Relaxed crystal structures

Bi17W3O34 (P1), relaxed in r2SCAN+U+rVV10:
{"group": "P1", "cell": {"a": 10.22, "b": 10.389, "c": 10.352, "alpha": 108.66, "beta": 105.57, "gamma": 113.45}, "sites": [["Bi", "1a", 0, 0, 0], ["Bi", "1a", 0.0169, 0.3335, 0.8615], ["Bi", "1a", 0.1725, 0.062, 0.6896], ["Bi", "1a", 0.2252, 0.3941, 0.5478], ["Bi", "1a", 0.252, 0.7451, 0.4844], ["Bi", "1a", 0.3321, 0.1043, 0.4001], ["Bi", "1a", 0.4119, 0.8195, 0.1869], ["Bi", "1a", 0.4552, 0.1427, 0.0663], ["Bi", "1a", 0.5121, 0.4878, 0.9321], ["Bi", "1a", 0.5801, 0.8517, 0.8551], ["Bi", "1a", 0.6763, 0.5446, 0.6735], ["Bi", "1a", 0.7149, 0.9191, 0.5863], ["Bi", "1a", 0.7625, 0.2551, 0.4597], ["Bi", "1a", 0.8037, 0.5987, 0.3585], ["Bi", "1a", 0.8736, 0.9437, 0.2813], ["Bi", "1a", 0.9039, 0.3052, 0.1663], ["Bi", "1a", 0.9695, 0.6639, 0.0888], ["W", "1a", 0.0766, 0.6715, 0.7724], ["W", "1a", 0.3233, 0.4281, 0.2502], ["W", "1a", 0.6238, 0.2202, 0.8188], ["O", "1a", 0.0484, 0.94, 0.2041], ["O", "1a", 0.0643, 0.2562, 0.0804], ["O", "1a", 0.1577, 0.8818, 0.8376], ["O", "1a", 0.1759, 0.6743, 0.9531], ["O", "1a", 0.2014, 0.6504, 0.6827], ["O", "1a", 0.2186, 0.5064, 0.3599], ["O", "1a", 0.288, 0.277, 0.6747], ["O", "1a", 0.2743, 0.7973, 0.3028], ["O", "1a", 0.2906, 0.2934, 0.373], ["O", "1a", 0.3274, 0.5396, 0.1482], ["O", "1a", 0.3318, 0.2633, 0.1146], ["O", "1a", 0.4491, 0.0675, 0.6438], ["O", "1a", 0.385, 0.0255, 0.2129], ["O", "1a", 0.5132, 0.2761, 0.9355], ["O", "1a", 0.4964, 0.8095, 0.6134], ["O", "1a", 0.5371, 0.6086, 0.7931], ["O", "1a", 0.5262, 0.555, 0.3898], ["O", "1a", 0.5907, 0.2885, 0.5179], ["O", "1a", 0.645, 0.4195, 0.8172], ["O", "1a", 0.6617, 0.1234, 0.9484], ["O", "1a", 0.6394, 0.9996, 0.4051], ["O", "1a", 0.6784, 0.3358, 0.253], ["O", "1a", 0.7605, 0.6435, 0.1228], ["O", "1a", 0.772, 0.8804, 0.7939], ["O", "1a", 0.7612, 0.1512, 0.7283], ["O", "1a", 0.8153, -0.0165, 0.0759], ["O", "1a", 0.874, 0.3887, 0.9905], ["O", "1a", 0.8929, 0.5937, 0.5818], ["O", "1a", 0.9131, 0.6825, 0.8658], ["O", "1a", 0.9876, 0.2007, 0.4118], ["O", "1a", 1.0201, 0.8963, 0.4589], ["O", "1a", 0.947, 0.4177, 0.6979], ["O", "1a", 0.9763, 0.5732, 0.299], ["O", "1a", 0.9953, 0.1027, 0.7235]]}

WO(PO4) (P21), relaxed in r2SCAN+U+rVV10:
{"group": "P2_1", "cell": {"a": 6.558, "b": 5.196, "c": 11.121, "beta": 90.87}, "sites": [["W", "2a", 0.1657, 0, 0.429], ["W", "2a", 0.3277, 0.9843, 0.9447], ["P", "2a", 0.0282, 0.4775, 0.8481], ["P", "2a", 0.4633, 0.5174, 0.3401], ["O", "2a", 0.0237, 0.5294, 0.7132], ["O", "2a", 0.0262, 0.7343, 0.487], ["O", "2a", 0.1074, 0.2031, 0.8724], ["O", "2a", 0.1718, 0.6687, 0.9094], ["O", "2a", 0.1849, 0.0147, 0.1018], ["O", "2a", 0.3023, 0.3115, 0.368], ["O", "2a", 0.3572, 0.7803, 0.3356], ["O", "2a", 0.3688, 0.014, 0.5643], ["O", "2a", 0.4466, 0.9576, 0.7814], ["O", "2a", 0.4706, 0.3039, 0.9843]]}

TaO(PO4) (P212121), no spin, relaxed in r2SCAN+U+rVV10:
{"group": "P2_12_12_1", "cell": {"a": 5.276, "b": 6.64, "c": 11.244}, "sites": [["Ta", "4a", 0.2389, 0.0834, 0.0622], ["P", "4a", 0.2262, 0.7191, 0.8452], ["O", "4a", 0.0355, 0.2791, 0.9863], ["O", "4a", 0.038, 0.1291, 0.6419], ["O", "4a", 0.0699, 0.4281, 0.3857], ["O", "4a", 0.2273, 0.2284, 0.2144], ["O", "4a", 0.2453, 0.9137, 0.9178]]}

VWO4 (Pbcn), relaxed in r2SCAN+U+rVV10:
{"group": "Pbcn", "cell": {"a": 4.491, "b": 11.511, "c": 4.894}, "sites": [["V", "4c", 0, 0.0632, 0.25], ["W", "4c", 0, 0.3219, 0.25], ["O", "8d", 0.2329, 0.1917, 0.0758], ["O", "8d", 0.2471, 0.0655, 0.5802]]}

LuWO4 (P2/c), relaxed in r2SCAN+U+rVV10:
{"group": "P2/c", "cell": {"a": 5.058, "b": 5.349, "c": 5.202, "beta": 96.29}, "sites": [["Lu", "2e", 0, 0.2359, 0.25], ["W", "2f", 0.5, 0.6991, 0.25], ["O", "4g", 0.2425, 0.0814, 0.6002], ["O", "4g", 0.2614, 0.4363, 0.9837]]}

FeWO4 (P2/c), relaxed in r2SCAN+U+rVV10:
{"group": "P2/c", "cell": {"a": 4.744, "b": 5.664, "c": 4.982, "beta": 90.16}, "sites": [["Fe", "2e", 0, 0.1718, 0.25], ["W", "2f", 0.5, 0.6803, 0.25], ["O", "4g", 0.2452, 0.1234, 0.6061], ["O", "4g", 0.2876, 0.3916, 0.0654]]}

Li7W5O16 (P1), relaxed in r2SCAN+U+rVV10:
{"group": "P1", "cell": {"a": 5.892, "b": 5.871, "c": 9.706, "alpha": 91.2, "beta": 88.71, "gamma": 120.81}, "sites": [["Li", "1a", 0, 0, 0], ["Li", "1a", 0.0081, 0.5091, 0.1874], ["Li", "1a", 0.1814, 0.3145, 0.5209], ["Li", "1a", 0.259, 0.2663, 0.262], ["Li", "1a", 0.3411, 0.1716, 0.7872], ["Li", "1a", 0.5178, 0.5135, 0.0009], ["Li", "1a", 0.6637, 0.8371, 0.7038], ["W", "1a", 0.0152, 0.5003, 0.7932], ["W", "1a", 0.156, 0.7935, 0.5014], ["W", "1a", 0.5125, 0.9987, 0.0237], ["W", "1a", 0.7009, 0.3373, 0.5023], ["W", "1a", 0.704, 0.8238, 0.2705], ["O", "1a", 0.0371, 0.4778, 0.3836], ["O", "1a", 0.0201, 0.9786, 0.3876], ["O", "1a", 0.1612, 0.3382, 0.8703], ["O", "1a", 0.1712, 0.8207, 0.8852], ["O", "1a", 0.2881, 0.6513, 0.6431], ["O", "1a", 0.3501, 0.1479, 0.6], ["O", "1a", 0.3448, 0.1698, 0.092], ["O", "1a", 0.3772, 0.6995, 0.1512], ["O", "1a", 0.533, -0.0155, 0.4003], ["O", "1a", 0.5569, 0.5012, 0.3953], ["O", "1a", 0.6508, 0.8552, 0.9016], ["O", "1a", 0.6863, 0.3349, 0.8795], ["O", "1a", 0.8172, 0.1387, 0.1482], ["O", "1a", 0.8231, 0.6827, 0.1455], ["O", "1a", 0.8471, 0.2156, 0.6365], ["O", "1a", 0.8508, 0.6532, 0.6465]]}

Cr2WO6 (P42/mnm), relaxed in r2SCAN+U+rVV10:
{"group": "P4_2/mnm", "cell": {"a": 4.574, "c": 8.878}, "sites": [["Cr", "4e", 0, 0, 0.335], ["W", "2a", 0, 0, 0], ["O", "4f", 0.2991, 0.2991, 0], ["O", "8j", 0.3044, 0.3044, 0.3394]]}

Y2W2O7 (C2/m), relaxed in r2SCAN+U+rVV10:
{"group": "C2/m", "cell": {"a": 12.371, "b": 7.255, "c": 7.286, "beta": 123.91}, "sites": [["Y", "2a", 0, 0, 0], ["Y", "2c", 0, 0, 0.5], ["Y", "4e", 0.25, 0.25, 0], ["W", "2b", 0, 0.5, 0], ["W", "2d", 0, 0.5, 0.5], ["W", "4f", 0.25, 0.25, 0.5], ["O", "4i", 0.1243, 0, 0.8747], ["O", "4i", 0.1623, 0, 0.3927], ["O", "4i", 0.4091, 0, 0.1522], ["O", "8j", 0.12, 0.2924, 0.1619], ["O", "8j", 0.1309, 0.2752, 0.6044]]}

Mn3WO6 (R-3), relaxed in r2SCAN+U+rVV10:
{"group": "R-3", "cell": {"a": 8.867, "c": 10.451}, "sites": [["Mn", "18f", 0.0391, 0.2685, 0.2103], ["W", "3a", 0, 0, 0], ["W", "3b", 0, 0, 0.5], ["O", "18f", 0.0193, 0.182, 0.8893], ["O", "18f", 0.0249, 0.1932, 0.3997]]}

TaO(PO4) (Pnma), no spin, relaxed in r2SCAN+U+rVV10:
{"group": "Pnma", "cell": {"a": 11.314, "b": 5.356, "c": 6.707}, "sites": [["Ta", "4c", 0.0623, 0.25, 0.1686], ["P", "4c", 0.1543, 0.75, 0.4728], ["O", "4a", 0, 0, 0], ["O", "4c", 0.0825, 0.75, 0.6664], ["O", "8d", 0.1275, 0.515, 0.354], ["O", "4c", 0.2144, 0.25, 0.0281]]}
